Relaxed structures: R-3m Sr2NI(10-14) on F-43m InP(110)

2 cells of Sr2NI(10-14) on 3 of InP(110), with [1-210] along [1-10]; the film is strained by +4.0% and −1.8% in the plane and −0.3% along its normal. The learned potential PET-MAD placed the film on the substrate, for up to three pairs of terminations. DFT then relaxed up to 6 Å on each side of the interface, with the rest of the substrate held and the rest of the film rigid, and the same atoms of each slab alone.

The interface (14 I, 33 In, 14 N, 33 P and 28 Sr atoms), relaxed in r2SCAN+rVV10:
122
Lattice="4.162 0 0 0 17.658 0 0 0 56" pbc="T T F"
P 2.079 4.235 7.012
P 2.079 10.121 7.012
P 2.079 16.007 7.012
In 4.16 5.468 7.673
In 4.16 11.354 7.673
In 4.16 17.24 7.673
In 2.084 2.93 9.233
In 2.084 8.816 9.233
In 2.084 14.702 9.233
P 0.002 1.466 9.333
P 0.002 7.352 9.333
P 0.002 13.238 9.333
P 2.082 4.383 11.366
In 0.002 5.865 11.427
P 2.082 10.269 11.366
In 0.002 11.752 11.427
P 2.082 16.155 11.366
In 0.002 17.637 11.427
P 0 1.472 13.473
In 2.081 2.943 13.473
P 0 7.357 13.473
In 2.081 8.829 13.473
P 0 13.243 13.473
In 2.081 14.715 13.473
In 0 0 15.554
P 2.081 4.415 15.554
In 0 5.886 15.554
P 2.081 10.3 15.554
In 0 11.772 15.554
P 2.081 16.186 15.554
P 0 1.472 17.635
In 2.081 2.943 17.635
P 0 7.357 17.635
In 2.081 8.829 17.635
P 0 13.243 17.635
In 2.081 14.715 17.635
In 0 0 19.716
P 2.081 4.415 19.716
In 0 5.886 19.716
P 2.081 10.3 19.716
In 0 11.772 19.716
P 2.081 16.186 19.716
P 0 1.472 21.797
In 2.081 2.943 21.797
P 0 7.357 21.797
In 2.081 8.829 21.797
P 0 13.243 21.797
In 2.081 14.715 21.797
In 4.16 11.728 23.824
In 4.16 0.061 23.9
P 2.078 4.396 23.877
In 4.159 5.872 23.927
P 2.079 10.278 23.859
P 2.079 16.217 23.872
In 2.078 8.651 25.83
P 4.157 13.237 25.909
In 2.076 14.701 25.916
P 4.158 1.573 25.988
In 2.078 3.105 26.093
P 4.159 7.242 26.08
In 4.157 11.353 27.564
In 4.154 17.274 27.553
P 2.076 10.058 27.934
P 2.073 15.972 28.129
P 2.074 4.461 28.192
In 4.155 5.911 28.455
Sr 2.073 8.297 30.382
N 4.155 6.662 30.605
I 4.154 2.206 30.727
I 4.155 11.385 30.815
Sr 2.072 17.2 30.875
Sr 2.073 4.796 31.115
Sr 2.074 14.029 31.247
N 4.154 15.723 31.349
Sr 4.154 6.61 33.408
I 2.074 9.303 33.634
N 2.074 4.991 33.749
Sr 4.155 15.486 33.707
I 2.075 0.626 33.95
N 2.074 13.748 33.923
Sr 4.157 3.229 34.167
Sr 4.156 12.112 34.165
Sr 2.076 4.947 36.462
Sr 2.076 13.776 36.462
N 4.156 3.242 36.804
I 4.156 7.655 36.807
N 4.156 12.071 36.804
I 4.156 16.484 36.807
Sr 2.072 1.54 37.138
Sr 2.072 10.369 37.138
Sr 4.157 3.197 39.427
Sr 4.157 12.026 39.427
N 2.075 1.492 39.769
I 2.075 5.905 39.772
N 2.075 10.321 39.769
I 2.075 14.734 39.772
Sr 4.153 8.619 40.102
Sr 4.153 17.448 40.102
Sr 2.076 1.447 42.392
Sr 2.076 10.276 42.392
I 4.156 4.155 42.737
N 4.156 8.571 42.733
I 4.156 12.984 42.737
N 4.156 17.4 42.733
Sr 2.072 6.869 43.067
Sr 2.072 15.698 43.067
Sr 4.157 8.541 45.391
Sr 4.157 17.37 45.391
I 2.07 2.369 45.712
N 2.068 6.872 45.673
I 2.07 11.198 45.712
N 2.068 15.701 45.673
Sr 4.143 5.126 45.926
Sr 4.143 13.955 45.926
Sr 2.065 6.758 48.271
Sr 2.065 15.587 48.271
N 4.146 4.972 48.369
N 4.146 13.801 48.369
Sr 2.065 3.473 48.832
Sr 2.065 12.302 48.832
I 4.146 0.6 48.997
I 4.146 9.429 48.997

The strained slab of R-3m Sr2NI(10-14) alone (14 I, 14 N and 28 Sr atoms), relaxed in r2SCAN+rVV10:
56
Lattice="4.162 0 0 0 17.658 0 0 0 32" pbc="T T F"
I 4.155 2.353 6.725
I 4.155 11.182 6.726
Sr 2.074 8.294 6.925
Sr 2.074 17.124 6.925
N 4.154 6.801 7.417
N 4.155 15.631 7.417
Sr 2.075 5.022 7.516
Sr 2.075 13.853 7.515
Sr 4.156 6.672 9.847
Sr 4.156 15.501 9.847
I 2.076 0.603 10.028
I 2.075 9.432 10.028
N 2.075 4.92 10.104
N 2.075 13.749 10.104
Sr 4.157 3.261 10.399
Sr 4.157 12.09 10.398
Sr 2.078 4.933 12.697
Sr 2.078 13.762 12.697
N 4.157 3.227 13.039
I 4.158 7.64 13.043
N 4.157 12.056 13.039
I 4.158 16.469 13.043
Sr 2.074 1.525 13.373
Sr 2.074 10.354 13.373
Sr 4.159 3.183 15.662
Sr 4.159 12.012 15.662
N 2.076 1.477 16.004
I 2.077 5.89 16.008
N 2.076 10.306 16.004
I 2.077 14.719 16.008
Sr 4.155 8.604 16.338
Sr 4.155 17.433 16.338
Sr 2.078 1.433 18.627
Sr 2.078 10.262 18.627
I 4.158 4.14 18.973
N 4.157 8.556 18.969
I 4.158 12.97 18.973
N 4.157 17.385 18.969
Sr 2.074 6.854 19.303
Sr 2.074 15.683 19.303
Sr 4.159 8.527 21.626
Sr 4.159 17.356 21.626
I 2.072 2.354 21.947
N 2.07 6.857 21.908
I 2.072 11.183 21.947
N 2.07 15.686 21.908
Sr 4.145 5.111 22.161
Sr 4.145 13.94 22.161
Sr 2.067 6.743 24.506
Sr 2.067 15.572 24.506
N 4.148 4.957 24.604
N 4.148 13.786 24.604
Sr 2.067 3.458 25.068
Sr 2.067 12.287 25.068
I 4.148 0.586 25.232
I 4.148 9.415 25.232
